Relaxed point defects in HfZr3N4 (R-3m)

Each is one defect in a periodic cell, named by the atoms that it adds and removes. Nearby atoms may have rearranged, and its site needn't be the most stable one. Unless it was free, the lattice is the bulk crystal's, which may come from another functional.

O in place of one N atom (Hf9N35OZr27), relaxed in r2SCAN:
72
Lattice="9.6915 0 0 -4.8458 -8.3931 0 12.9221 7.4606 -10.5683" pbc="T T T"
Hf 8.08 -0.93 -10.558
Hf 12.928 1.868 -10.553
Hf 16.164 1.866 -10.565
Hf 19.375 1.864 -10.564
Hf 14.544 4.672 -10.565
Hf 17.768 4.663 -10.557
Hf 16.148 7.454 -10.564
N 11.32 0.94 -9.308
N 14.535 0.934 -9.304
N 17.769 0.931 -9.299
N 12.922 3.727 -9.304
N 16.158 3.733 -9.309
N 19.388 3.734 -9.312
N 14.537 6.53 -9.299
N 17.773 6.531 -9.312
N 21.002 6.53 -9.297
Zr 9.743 0.03 -7.976
Zr 16.11 0.032 -7.972
Zr 12.928 5.542 -7.972
Zr 4.85 -2.795 -7.926
Zr 11.306 -2.793 -7.931
Zr 12.921 -0.009 -7.917
Zr 8.08 2.794 -7.931
Zr 11.299 2.801 -7.917
Zr 14.55 2.805 -7.923
N 6.479 -3.71 -6.605
N 9.686 -3.713 -6.601
N 4.873 -0.928 -6.605
O 8.079 -0.931 -6.6
N 11.287 -0.933 -6.598
N 9.682 1.848 -6.598
N 6.473 1.852 -6.601
N 12.927 1.868 -6.609
N 8.076 4.663 -6.604
Zr 8.078 -4.659 -5.279
Zr 12.93 -1.856 -5.296
Zr 4.85 0.932 -5.279
Zr 11.311 0.935 -5.279
Zr 9.703 3.732 -5.296
Zr 16.149 3.728 -5.292
Zr 6.411 -1.894 -5.231
Zr 9.744 -1.894 -5.233
Zr 8.078 0.993 -5.233
N 0.003 -5.594 -3.96
N 3.237 -5.588 -3.961
N 6.463 -5.595 -3.956
N 1.625 -2.795 -3.961
N 4.841 -2.801 -3.955
N 8.081 -2.787 -3.973
N 3.232 0.002 -3.956
N 6.473 -0.001 -3.973
N 9.69 -0.001 -3.976
Zr 3.233 -3.729 -2.656
Zr -1.607 -6.523 -2.646
Zr 6.478 -3.727 -2.642
Zr 9.686 -3.727 -2.641
Zr 4.857 -0.919 -2.642
Zr 8.084 -0.928 -2.648
Zr 11.301 -0.922 -2.637
Zr 6.461 1.859 -2.641
Zr 9.698 1.855 -2.637
N -3.218 -7.453 -1.261
N -0.003 -7.454 -1.253
N 3.231 -7.458 -1.26
N -1.611 -4.669 -1.253
N 1.618 -4.661 -1.262
N 4.849 -4.652 -1.271
N 0.003 -1.866 -1.26
N 3.242 -1.868 -1.271
N 6.458 -1.867 -1.261
Hf 8.079 -2.788 -0.002
Hf 6.471 -0.002 -0.002

Cu in place of one Hf atom (CuHf8N36Zr27), relaxed in r2SCAN:
72
Lattice="9.6915 0 0 -4.8458 -8.3931 0 12.9221 7.4606 -10.5683" pbc="T T T"
Hf 19.369 1.848 -10.565
Hf 16.131 7.457 -10.565
Hf 17.759 4.658 -10.543
Cu 8.441 -0.722 -10.388
N 11.318 0.939 -9.315
N 14.534 0.927 -9.308
N 17.752 1.003 -9.258
N 12.916 3.73 -9.308
N 16.144 3.725 -9.315
N 19.396 3.727 -9.316
N 14.591 6.479 -9.258
N 17.772 6.541 -9.316
N 20.929 6.488 -9.263
Zr 6.481 -0.022 -7.967
Zr 12.912 5.623 -7.967
Zr 11.345 -2.816 -7.891
Zr 9.694 0.001 -7.93
Zr 12.912 -0.011 -7.928
Zr 8.08 2.839 -7.891
Zr 11.292 2.794 -7.928
Zr 14.55 2.805 -7.946
Zr 19.337 5.569 -7.898
N 3.216 -3.739 -6.557
N 8.07 -0.936 -6.61
N 11.293 -0.931 -6.605
N 14.556 -0.928 -6.627
N 16.155 1.848 -6.626
N 9.686 1.853 -6.605
N 12.924 1.866 -6.628
N 11.321 4.677 -6.627
N 14.524 4.674 -6.626
Zr 3.233 -1.865 -5.288
Zr 6.456 -1.868 -5.287
Zr 9.685 -1.864 -5.285
Zr 8.074 0.926 -5.285
Zr 11.311 0.935 -5.27
Zr 14.53 0.932 -5.291
Zr 6.457 3.728 -5.281
Zr 9.693 3.732 -5.288
Zr 12.918 3.725 -5.291
N 8.077 -2.788 -3.96
N 11.303 -2.784 -3.95
N 6.469 -0.005 -3.96
N 9.695 0.002 -3.962
N 8.087 2.787 -3.95
N 14.533 2.795 -4.015
N 6.444 -5.606 -3.94
N 4.842 -2.8 -3.946
N 3.212 -0.01 -3.94
Zr 9.686 -3.777 -2.678
Zr 6.418 1.884 -2.678
Zr 12.96 1.887 -2.679
Zr 3.22 -3.737 -2.622
Zr 6.472 -3.731 -2.644
Zr 4.851 -0.923 -2.644
Zr 8.098 -0.92 -2.606
Zr 11.269 -0.932 -2.599
Zr 9.674 1.832 -2.599
N -0.007 -7.474 -1.255
N -3.175 -7.428 -1.318
N 3.163 -7.427 -1.315
N -1.631 -4.663 -1.255
N 1.62 -4.66 -1.258
N 4.854 -4.662 -1.263
N -0.005 -1.941 -1.315
N 3.236 -1.858 -1.263
N 6.45 -1.872 -1.259
Hf 0.005 -5.593 -0.027
Hf 3.247 -5.638 -0.013
Hf 1.587 -2.762 -0.013
Hf 8.109 -2.743 -0.009
Hf 6.525 0.001 -0.009

Cu in place of one Zr atom (CuHf9N36Zr26), relaxed in r2SCAN:
72
Lattice="9.6915 0 0 -4.8458 -8.3931 0 12.9221 7.4606 -10.5683" pbc="T T T"
Hf 19.377 1.871 -10.561
Hf 16.154 7.452 -10.561
Hf 16.159 1.896 -10.523
Hf 17.745 4.65 -10.524
Hf 14.568 4.653 -10.524
N 11.315 0.937 -9.311
N 14.537 0.925 -9.304
N 17.773 0.924 -9.304
N 12.915 3.734 -9.304
N 16.152 3.73 -9.264
N 19.401 3.739 -9.311
N 14.533 6.536 -9.304
N 17.785 6.539 -9.311
N 20.997 6.527 -9.304
Zr 8.082 -2.788 -7.926
Zr 11.311 -2.798 -7.916
Zr 6.472 0 -7.926
Zr 9.692 0 -7.92
Zr 12.921 -0.003 -7.917
Zr 8.078 2.802 -7.916
Zr 11.304 2.799 -7.917
Zr 14.547 2.803 -7.914
Zr 19.379 5.593 -7.925
N 3.234 -3.728 -6.579
N 6.469 -3.719 -6.6
N 9.69 -3.721 -6.583
N 4.86 -0.931 -6.6
N 8.08 -0.93 -6.598
N 11.299 -0.934 -6.586
N 6.468 1.859 -6.583
N 9.687 1.859 -6.586
N 12.93 1.87 -6.637
Zr 1.616 -4.663 -5.252
Zr 4.856 -4.661 -5.27
Zr 3.238 -1.857 -5.27
Zr 6.459 -1.866 -5.279
Zr 9.694 -1.861 -5.268
Zr 8.081 0.932 -5.268
Zr 14.507 0.947 -5.311
Zr 11.343 0.953 -5.307
Zr 12.919 3.697 -5.311
N 3.239 -5.597 -3.952
N 1.618 -2.79 -3.952
N 8.08 -2.841 -3.97
N 6.426 0.025 -3.969
N 9.734 0.024 -3.963
N 0.012 -5.589 -3.943
N 6.452 -5.591 -3.936
N 4.849 -2.796 -3.944
N 3.23 -0.011 -3.936
Cu 8.076 -0.933 -3.136
Zr 3.229 -3.731 -2.613
Zr 6.486 -3.693 -2.63
Zr 9.678 -3.691 -2.626
Zr 4.89 -0.929 -2.63
Zr 11.269 -0.938 -2.626
Zr 6.488 1.834 -2.626
Zr 9.668 1.835 -2.626
Zr 3.241 1.871 -2.649
N -3.223 -7.457 -1.263
N 0.001 -7.465 -1.258
N -1.618 -4.66 -1.258
N 1.615 -4.663 -1.259
N 4.858 -4.661 -1.263
N 3.238 -1.856 -1.263
N 3.235 -7.411 -1.22
N 0.045 -1.886 -1.22
N 6.421 -1.888 -1.222
Hf 0.012 -5.589 -0.014
Hf 8.082 -2.764 -0.041
Hf 6.493 -0.012 -0.041
Hf 9.673 -0.011 -0.03

Cu in place of one N atom (CuHf9N35Zr27), relaxed in r2SCAN:
72
Lattice="9.6915 0 0 -4.8458 -8.3931 0 12.9221 7.4606 -10.5683" pbc="T T T"
Hf 17.77 4.664 -10.562
Hf 8.081 -0.93 -10.54
N 11.341 0.953 -9.34
N 14.514 0.953 -9.348
N 17.77 0.957 -9.33
N 12.928 3.7 -9.348
N 16.164 3.737 -9.297
N 19.376 3.735 -9.301
N 14.559 6.517 -9.33
N 17.768 6.519 -9.301
N 20.985 6.52 -9.34
Zr 9.791 0.057 -8.005
Zr 16.052 0.051 -7.998
Zr 12.917 5.483 -7.998
Zr 4.868 -2.785 -7.922
Zr 11.295 -2.785 -7.919
Zr 12.927 0.01 -7.935
Zr 8.082 2.781 -7.919
Zr 11.318 2.797 -7.935
Zr 14.533 2.795 -7.934
Cu 8.081 -0.93 -6.623
N 11.348 -0.931 -6.604
N 14.502 -0.933 -6.6
N 9.714 1.9 -6.604
N 12.922 1.865 -6.592
N 16.141 1.902 -6.606
N 11.289 4.632 -6.6
N 14.564 4.634 -6.606
N 17.771 4.665 -6.614
Zr 1.619 -4.661 -5.275
Zr 4.847 -4.659 -5.277
Zr 8.08 -4.642 -5.291
Zr 3.235 -1.866 -5.277
Zr 4.865 0.925 -5.291
Zr 11.294 0.925 -5.282
Zr 6.38 -1.912 -5.199
Zr 9.783 -1.911 -5.201
Zr 8.083 1.034 -5.201
N 12.929 0.012 -3.966
N 11.321 2.798 -3.966
N 14.529 2.793 -3.966
N 3.234 -5.553 -3.922
N 1.653 -2.816 -3.922
N 4.816 -2.815 -3.928
N 8.078 -2.816 -3.926
N 6.446 0.01 -3.926
N 9.711 0.011 -3.924
Zr 8.086 -0.927 -2.665
Zr 1.615 -6.52 -2.634
Zr 4.856 -6.52 -2.625
Zr 0.007 -3.734 -2.634
Zr 3.239 -3.726 -2.612
Zr 6.456 -3.739 -2.63
Zr 1.628 -0.928 -2.625
Zr 4.836 -0.933 -2.63
Zr 3.233 1.867 -2.645
N -3.233 -7.462 -1.261
N 0.003 -7.464 -1.277
N 3.237 -7.472 -1.26
N -1.616 -4.659 -1.277
N 1.619 -4.661 -1.266
N 4.855 -4.657 -1.251
N -0.007 -1.854 -1.26
N 3.24 -1.861 -1.251
N 6.47 -1.86 -1.266
Hf 0.002 -5.594 -0.027
Hf 3.237 -5.588 -0.009
Hf 6.465 -5.587 -0.009
Hf 1.625 -2.796 -0.009
Hf 8.072 -2.799 -0.01
Hf 3.24 0 -0.009
Hf 6.458 -0.003 -0.01

Nb in place of one Hf atom (Hf8N36NbZr27), relaxed in r2SCAN:
72
Lattice="9.6915 0 0 -4.8458 -8.3931 0 12.9221 7.4606 -10.5683" pbc="T T T"
Hf 11.279 -0.934 -10.563
Hf 9.677 1.841 -10.563
Hf 16.17 1.843 -10.567
Hf 14.527 4.689 -10.567
Hf 17.768 4.663 -10.557
N 11.314 0.937 -9.308
N 14.538 0.932 -9.305
N 17.773 0.975 -9.283
N 12.922 3.731 -9.305
N 16.15 3.729 -9.311
N 19.398 3.732 -9.316
N 14.577 6.511 -9.283
N 17.776 6.54 -9.316
N 20.959 6.505 -9.28
Zr 8.083 -2.775 -7.955
Zr 6.484 -0.005 -7.955
Zr 9.676 -0.009 -7.954
Zr 4.83 -2.807 -7.912
Zr 11.321 -2.8 -7.915
Zr 12.923 -0.008 -7.922
Zr 8.081 2.811 -7.915
Zr 11.301 2.803 -7.922
Zr 14.546 2.802 -7.93
N 3.225 -3.734 -6.598
N 6.48 -3.721 -6.613
N 9.686 -3.724 -6.612
N 4.864 -0.921 -6.613
N 8.076 -0.933 -6.604
N 11.299 -0.925 -6.605
N 6.464 1.857 -6.612
N 9.694 1.854 -6.605
N 12.927 1.868 -6.616
Zr 1.618 -4.661 -5.283
Zr 4.85 -4.653 -5.287
Zr 3.241 -1.866 -5.287
Zr 6.458 -1.867 -5.29
Zr 9.694 -1.862 -5.283
Zr 8.08 0.933 -5.283
Zr 11.317 0.939 -5.275
Zr 14.534 0.937 -5.279
Zr 12.925 3.725 -5.279
N 0.012 -5.589 -3.967
N 3.244 -5.598 -3.954
N 6.449 -5.601 -3.953
N 1.62 -2.785 -3.954
N 8.08 -2.783 -3.961
N 3.22 -0.008 -3.953
N 6.476 -0.004 -3.961
N 9.699 0.004 -3.962
N 4.848 -2.796 -3.949
Zr -1.593 -6.515 -2.655
Zr 0.003 -3.739 -2.651
Zr 6.455 1.872 -2.651
Zr 4.846 -6.547 -2.611
Zr 3.229 -3.731 -2.636
Zr 6.474 -3.732 -2.644
Zr 1.599 -0.923 -2.611
Zr 4.851 -0.921 -2.644
Zr 8.098 -0.92 -2.612
N -0.001 -7.468 -1.25
N -3.184 -7.434 -1.286
N 3.198 -7.44 -1.282
N -1.622 -4.66 -1.25
N 1.624 -4.658 -1.255
N 4.853 -4.66 -1.261
N 0.002 -1.904 -1.282
N 3.237 -1.861 -1.261
N 6.461 -1.865 -1.258
Nb -4.842 -8.391 0.001
Hf 1.649 -8.388 -0.002
Hf 0.007 -5.592 -0.008
Hf -1.594 -2.771 -0.002

Nb in place of one Zr atom (Hf9N36NbZr26), relaxed in r2SCAN:
72
Lattice="9.6915 0 0 -4.8458 -8.3931 0 12.9221 7.4606 -10.5683" pbc="T T T"
Hf 16.154 1.869 -10.561
Hf 14.541 4.662 -10.561
Hf 17.761 4.659 -10.562
N 11.308 0.933 -9.314
N 14.533 0.927 -9.309
N 17.771 0.926 -9.31
N 12.915 3.729 -9.309
N 16.149 3.728 -9.316
N 19.393 3.732 -9.312
N 14.533 6.534 -9.31
N 17.774 6.536 -9.312
N 20.995 6.526 -9.311
Zr 8.074 -2.792 -7.929
Zr 6.465 -0.005 -7.929
Zr 9.691 0 -7.923
Zr 12.917 0 -7.922
Zr 11.304 2.793 -7.922
Zr 14.542 2.8 -7.928
Zr 17.763 2.804 -7.929
Zr 16.156 5.588 -7.929
Zr 19.378 5.593 -7.932
N 3.231 -3.73 -6.596
N 6.462 -3.723 -6.603
N 9.69 -3.727 -6.598
N 4.853 -0.935 -6.603
N 8.077 -0.932 -6.6
N 11.299 -0.936 -6.6
N 6.463 1.862 -6.598
N 9.684 1.86 -6.6
N 12.927 1.868 -6.603
Zr 1.614 -4.663 -5.274
Zr 3.23 -1.862 -5.282
Zr 6.471 -1.86 -5.264
Zr 9.681 -1.86 -5.273
Zr 8.075 0.921 -5.273
Zr 11.317 0.938 -5.287
Zr 14.529 0.935 -5.291
Zr 9.694 3.729 -5.282
Zr 12.92 3.721 -5.291
N 0.009 -5.59 -3.953
N 6.451 -5.592 -3.952
N 4.847 -2.797 -3.958
N 8.078 -2.8 -3.972
N 11.303 -2.795 -3.962
N 3.228 -0.01 -3.952
N 6.46 0.002 -3.972
N 9.695 0.002 -3.971
N 8.077 2.793 -3.962
Zr 3.231 -3.73 -2.635
Zr 6.479 -3.708 -2.643
Zr 9.676 -3.702 -2.641
Zr 4.874 -0.928 -2.643
Nb 8.077 -0.932 -2.629
Zr 11.28 -0.935 -2.64
Zr 6.478 1.837 -2.641
Zr 9.676 1.844 -2.64
Zr 12.925 1.867 -2.648
N -3.23 -7.46 -1.265
N 0 -7.463 -1.262
N 3.231 -7.449 -1.257
N -1.617 -4.661 -1.262
N 1.608 -4.667 -1.271
N 4.854 -4.664 -1.27
N 0.01 -1.871 -1.257
N 3.233 -1.857 -1.27
N 6.448 -1.872 -1.256
Hf 0.004 -5.593 -0.009
Hf 6.456 -5.593 -0.001
Hf 8.079 -2.783 -0.019
Hf 3.23 -0.005 -0.001
Hf 6.475 -0.005 -0.019
Hf 9.678 -0.008 -0.023

Nb in place of one N atom (Hf9N35NbZr27), relaxed in r2SCAN:
72
Lattice="9.6915 0 0 -4.8458 -8.3931 0 12.9221 7.4606 -10.5683" pbc="T T T"
Hf 8.046 -0.95 -10.539
Hf 11.31 4.705 -10.543
Hf 19.421 7.442 -10.543
N 14.48 1.01 -9.36
N 17.831 1.013 -9.368
N 12.96 3.642 -9.36
N 19.348 3.648 -9.37
N 16.161 3.735 -9.367
N 14.639 6.543 -9.368
N 17.679 6.539 -9.37
N 11.31 0.934 -9.32
Nb 6.462 -1.865 -8.372
Zr 16.16 0.445 -8.014
Zr 13.312 5.38 -8.014
Zr 19.004 5.376 -8.009
Zr 9.67 -0.012 -7.926
Zr 12.95 -0.019 -7.922
Zr 11.304 2.831 -7.922
Zr 14.566 2.814 -7.916
Zr 17.756 2.807 -7.917
Zr 16.155 5.581 -7.917
N 8.081 -0.93 -6.635
N 11.309 -0.925 -6.628
N 14.54 -0.924 -6.644
N 9.699 1.863 -6.628
N 12.923 1.866 -6.639
N 11.316 4.66 -6.644
N 3.161 -3.771 -6.452
N 9.765 -3.772 -6.448
N 6.462 1.95 -6.448
Zr 8.074 -4.676 -5.255
Zr 3.228 -1.85 -5.271
Zr 6.459 -1.867 -5.322
Zr 9.705 -1.855 -5.266
Zr 4.833 0.937 -5.255
Zr 8.092 0.939 -5.266
Zr 11.312 0.935 -5.308
Zr 9.703 3.721 -5.271
Zr 1.619 -4.661 -5.227
N 4.851 -2.795 -3.979
N 8.081 -2.782 -3.99
N 6.477 -0.004 -3.99
N 9.689 -0.001 -3.965
N 12.915 -0.006 -3.966
N 11.299 2.794 -3.966
N 0.009 -5.59 -3.935
N 3.24 -5.604 -3.927
N 1.613 -2.785 -3.927
Zr 6.475 -3.715 -2.677
Zr 4.866 -0.928 -2.677
Zr 11.309 -0.909 -2.657
Zr 9.713 1.855 -2.657
Zr 12.915 1.861 -2.694
Zr 3.245 -3.722 -2.642
Zr 9.669 -3.724 -2.637
Zr 8.064 -0.939 -2.629
Zr 6.455 1.842 -2.637
N -3.225 -7.457 -1.28
N -0.005 -7.46 -1.288
N 3.243 -7.435 -1.295
N -1.618 -4.668 -1.288
N 1.614 -4.663 -1.311
N 4.861 -4.67 -1.308
N 0.028 -1.868 -1.295
N 6.437 -1.879 -1.287
N 3.232 -1.849 -1.308
Hf 4.834 -2.805 -0.06
Hf 0.013 -5.588 -0.032
Hf 3.23 -5.577 -0.045
Hf 6.461 -5.591 -0.04
Hf 1.631 -2.808 -0.045
Hf 3.235 -0.002 -0.04

Li in place of one Hf atom (Hf8LiN36Zr27), relaxed in r2SCAN:
72
Lattice="9.6915 0 0 -4.8458 -8.3931 0 12.9221 7.4606 -10.5683" pbc="T T T"
Li 8.08 -0.93 -10.566
Hf 11.257 -0.933 -10.559
Hf 9.666 1.822 -10.559
Hf 16.182 1.824 -10.567
Hf 14.516 4.708 -10.567
Hf 17.766 4.662 -10.539
N 11.322 0.941 -9.313
N 14.534 0.93 -9.304
N 17.767 0.973 -9.277
N 12.918 3.729 -9.304
N 16.15 3.729 -9.311
N 19.399 3.733 -9.313
N 14.572 6.508 -9.277
N 17.778 6.54 -9.313
N 20.965 6.509 -9.276
Zr 8.085 -2.764 -7.968
Zr 6.495 -0.01 -7.968
Zr 9.679 -0.007 -7.957
Zr 4.813 -2.817 -7.897
Zr 11.343 -2.81 -7.897
Zr 12.913 -0.011 -7.925
Zr 8.084 2.835 -7.897
Zr 11.293 2.795 -7.925
Zr 14.554 2.807 -7.942
N 3.228 -3.732 -6.56
N 8.074 -0.934 -6.605
N 11.298 -0.93 -6.605
N 14.559 -0.923 -6.628
N 6.466 1.854 -6.618
N 9.69 1.856 -6.605
N 12.93 1.869 -6.626
N 11.326 4.677 -6.628
N 14.531 4.673 -6.618
Zr 1.618 -4.661 -5.282
Zr 4.854 -4.657 -5.281
Zr 3.24 -1.862 -5.281
Zr 6.458 -1.867 -5.287
Zr 9.694 -1.861 -5.283
Zr 8.081 0.933 -5.283
Zr 11.316 0.938 -5.28
Zr 14.536 0.933 -5.285
Zr 12.922 3.729 -5.285
N 8.084 -2.785 -3.96
N 6.476 0 -3.96
N 9.701 0.005 -3.961
N 14.545 2.802 -4.007
N 3.246 -5.602 -3.948
N 6.45 -5.605 -3.938
N 1.618 -2.781 -3.948
N 4.845 -2.798 -3.939
N 3.217 -0.005 -3.938
Zr -1.575 -6.505 -2.669
Zr 9.692 -3.764 -2.669
Zr 6.432 1.883 -2.669
Zr 3.22 -3.736 -2.623
Zr 6.482 -3.725 -2.641
Zr 1.586 -0.92 -2.597
Zr 4.861 -0.918 -2.641
Zr 8.096 -0.921 -2.61
Zr 9.688 1.834 -2.597
N -0.004 -7.469 -1.253
N -3.19 -7.437 -1.291
N 3.202 -7.437 -1.288
N -1.625 -4.662 -1.253
N 1.624 -4.658 -1.254
N 4.857 -4.657 -1.262
N 0.006 -1.901 -1.288
N 3.241 -1.858 -1.262
N 6.453 -1.87 -1.254
Hf 0.009 -5.59 -0.027
Hf -1.582 -2.75 -0.007
Hf 6.519 0.004 -0.007

Li in place of one Zr atom (Hf9LiN36Zr26), relaxed in r2SCAN:
72
Lattice="9.6915 0 0 -4.8458 -8.3931 0 12.9221 7.4606 -10.5683" pbc="T T T"
Hf 16.16 1.89 -10.539
Hf 14.562 4.657 -10.539
Hf 17.75 4.652 -10.539
N 11.314 0.937 -9.317
N 14.539 0.926 -9.311
N 17.77 0.924 -9.31
N 12.917 3.735 -9.311
N 16.152 3.73 -9.28
N 19.4 3.741 -9.319
N 14.531 6.534 -9.31
N 17.786 6.537 -9.319
N 20.998 6.528 -9.309
Zr 8.08 -2.792 -7.928
Zr 11.309 -2.796 -7.924
Zr 6.468 0 -7.928
Zr 9.697 0.003 -7.923
Zr 12.921 -0.004 -7.926
Zr 8.079 2.798 -7.924
Zr 11.303 2.799 -7.926
Zr 14.548 2.804 -7.927
Zr 9.692 5.595 -7.927
N 3.233 -3.729 -6.587
N 6.47 -3.719 -6.601
N 9.691 -3.722 -6.59
N 4.86 -0.931 -6.601
N 8.082 -0.929 -6.601
N 11.297 -0.935 -6.588
N 6.468 1.86 -6.59
N 9.685 1.858 -6.588
N 12.931 1.87 -6.648
Zr 1.614 -4.663 -5.26
Zr 4.858 -4.661 -5.279
Zr 3.238 -1.856 -5.279
Zr 6.478 -1.856 -5.251
Zr 14.511 0.945 -5.309
Zr 11.339 0.951 -5.307
Zr 12.92 3.701 -5.309
Zr 9.673 -1.852 -5.241
Zr 8.078 0.91 -5.241
N 0.01 -5.59 -3.952
N 3.24 -5.594 -3.958
N 1.622 -2.79 -3.958
N 8.08 -2.804 -3.963
N 6.457 0.007 -3.963
N 9.704 0.007 -3.959
N 6.453 -5.593 -3.946
N 4.844 -2.799 -3.949
N 3.229 -0.008 -3.946
Li 8.079 -0.931 -2.669
Zr 12.932 1.871 -2.658
Zr 3.228 -3.732 -2.62
Zr 6.492 -3.696 -2.647
Zr 9.673 -3.695 -2.644
Zr 4.891 -0.923 -2.647
Zr 11.27 -0.932 -2.641
Zr 6.482 1.831 -2.644
Zr 9.674 1.833 -2.641
N -3.222 -7.456 -1.27
N 0 -7.464 -1.264
N 3.234 -7.442 -1.257
N -1.618 -4.661 -1.264
N 1.616 -4.663 -1.267
N 4.857 -4.66 -1.271
N 0.018 -1.872 -1.257
N 3.239 -1.857 -1.271
N 6.449 -1.872 -1.26
Hf 0.012 -5.588 -0.018
Hf 6.453 -5.592 0.001
Hf 8.082 -2.768 -0.041
Hf 3.23 -0.009 0.001
Hf 6.489 -0.01 -0.041
Hf 9.678 -0.008 -0.028

Li in place of one N atom (Hf9LiN35Zr27), relaxed in r2SCAN:
72
Lattice="9.6915 0 0 -4.8458 -8.3931 0 12.9221 7.4606 -10.5683" pbc="T T T"
Hf 8.08 -0.93 -10.524
N 11.334 0.948 -9.33
N 14.522 0.947 -9.334
N 17.77 0.963 -9.338
N 12.927 3.71 -9.334
N 16.171 3.741 -9.289
N 19.371 3.738 -9.295
N 14.565 6.514 -9.338
N 17.769 6.513 -9.295
N 20.978 6.516 -9.348
Zr 9.766 0.043 -7.99
Zr 16.08 0.038 -7.986
Zr 12.919 5.514 -7.986
Zr 4.885 -2.775 -7.915
Zr 11.278 -2.778 -7.912
Zr 12.925 0.008 -7.934
Zr 8.079 2.763 -7.912
Zr 11.315 2.796 -7.934
Zr 14.536 2.797 -7.934
Li 8.076 -0.933 -6.618
N 11.357 -0.93 -6.605
N 14.493 -0.932 -6.601
N 9.718 1.907 -6.605
N 12.924 1.866 -6.586
N 16.135 1.909 -6.605
N 11.285 4.624 -6.601
N 14.567 4.626 -6.605
N 17.771 4.665 -6.629
Zr 1.62 -4.66 -5.276
Zr 4.847 -4.659 -5.274
Zr 8.08 -4.629 -5.298
Zr 3.234 -1.866 -5.274
Zr 4.877 0.919 -5.298
Zr 11.283 0.919 -5.286
Zr 6.395 -1.904 -5.217
Zr 9.767 -1.899 -5.22
Zr 8.084 1.015 -5.22
N 12.93 0.019 -3.973
N 11.327 2.795 -3.973
N 14.526 2.791 -3.977
N 3.231 -5.567 -3.931
N 1.641 -2.812 -3.931
N 4.825 -2.809 -3.937
N 8.08 -2.819 -3.919
N 6.445 0.014 -3.919
N 9.713 0.012 -3.913
Zr 8.084 -0.928 -2.676
Zr -1.611 -6.526 -2.639
Zr 1.614 -6.515 -2.635
Zr 4.855 -6.515 -2.631
Zr 0.01 -3.737 -2.635
Zr 3.239 -3.725 -2.611
Zr 6.453 -3.738 -2.635
Zr 1.631 -0.931 -2.631
Zr 4.836 -0.936 -2.635
N -3.24 -7.466 -1.26
N 0.006 -7.467 -1.273
N 3.241 -7.478 -1.263
N -1.618 -4.655 -1.273
N 1.619 -4.661 -1.264
N 4.855 -4.659 -1.252
N 3.238 -1.859 -1.252
N 6.475 -1.857 -1.267
N -0.01 -1.847 -1.263
Hf -3.224 -5.591 -0.004
Hf 0 -5.595 -0.03
Hf 3.235 -5.588 -0.007
Hf 1.624 -2.797 -0.007
Hf 4.846 -2.798 0
Hf 8.077 -2.798 -0.006
Hf 3.237 0.003 -0.004
Hf 6.461 0.001 -0.006

Ta in place of one Hf atom (Hf8N36TaZr27), relaxed in r2SCAN:
72
Lattice="9.6915 0 0 -4.8458 -8.3931 0 12.9221 7.4606 -10.5683" pbc="T T T"
Hf 11.291 -0.933 -10.564
Hf 9.684 1.852 -10.564
Hf 16.165 1.853 -10.567
Hf 14.533 4.679 -10.567
Hf 17.77 4.664 -10.564
N 11.312 0.936 -9.307
N 14.54 0.934 -9.305
N 17.772 0.934 -9.309
N 12.924 3.732 -9.305
N 16.153 3.73 -9.31
N 19.394 3.733 -9.314
N 14.541 6.531 -9.309
N 17.775 6.536 -9.314
N 20.996 6.527 -9.305
Zr 8.082 -2.782 -7.945
Zr 11.31 -2.794 -7.926
Zr 6.477 -0.003 -7.945
Zr 9.682 -0.005 -7.945
Zr 12.925 -0.004 -7.924
Zr 8.081 2.799 -7.926
Zr 11.305 2.802 -7.924
Zr 14.543 2.801 -7.926
Zr 9.688 5.593 -7.924
N 6.475 -3.724 -6.609
N 9.689 -3.727 -6.608
N 4.858 -0.924 -6.609
N 8.078 -0.932 -6.603
N 11.303 -0.926 -6.604
N 6.463 1.861 -6.608
N 9.695 1.858 -6.604
N 12.926 1.868 -6.61
N 17.765 4.661 -6.611
Zr 1.618 -4.661 -5.282
Zr 4.85 -4.656 -5.287
Zr 8.079 -4.665 -5.279
Zr 3.238 -1.865 -5.287
Zr 6.46 -1.866 -5.287
Zr 9.695 -1.863 -5.283
Zr 4.845 0.937 -5.279
Zr 8.08 0.935 -5.283
Zr 11.315 0.937 -5.278
N 0.009 -5.59 -3.954
N 3.241 -5.595 -3.958
N 6.454 -5.598 -3.957
N 1.621 -2.789 -3.958
N 4.848 -2.796 -3.956
N 8.08 -2.787 -3.962
N 3.225 -0.005 -3.957
N 6.472 -0.002 -3.962
N 9.697 0.003 -3.962
Zr -1.605 -6.522 -2.642
Zr 1.619 -6.527 -2.64
Zr 4.847 -6.54 -2.621
Zr 0.003 -3.727 -2.64
Zr 3.232 -3.73 -2.639
Zr 6.47 -3.731 -2.642
Zr 1.606 -0.926 -2.621
Zr 4.85 -0.925 -2.642
Zr 8.092 -0.923 -2.62
N -3.22 -7.455 -1.261
N 0 -7.464 -1.252
N 3.234 -7.46 -1.257
N -1.619 -4.661 -1.252
N 1.622 -4.659 -1.256
N 4.851 -4.661 -1.26
N 0.003 -1.863 -1.257
N 3.235 -1.862 -1.26
N 6.463 -1.864 -1.259
Ta -4.842 -8.391 0
Hf 1.638 -8.389 -0.001
Hf 0.005 -5.592 -0.003
Hf -1.601 -2.78 -0.001
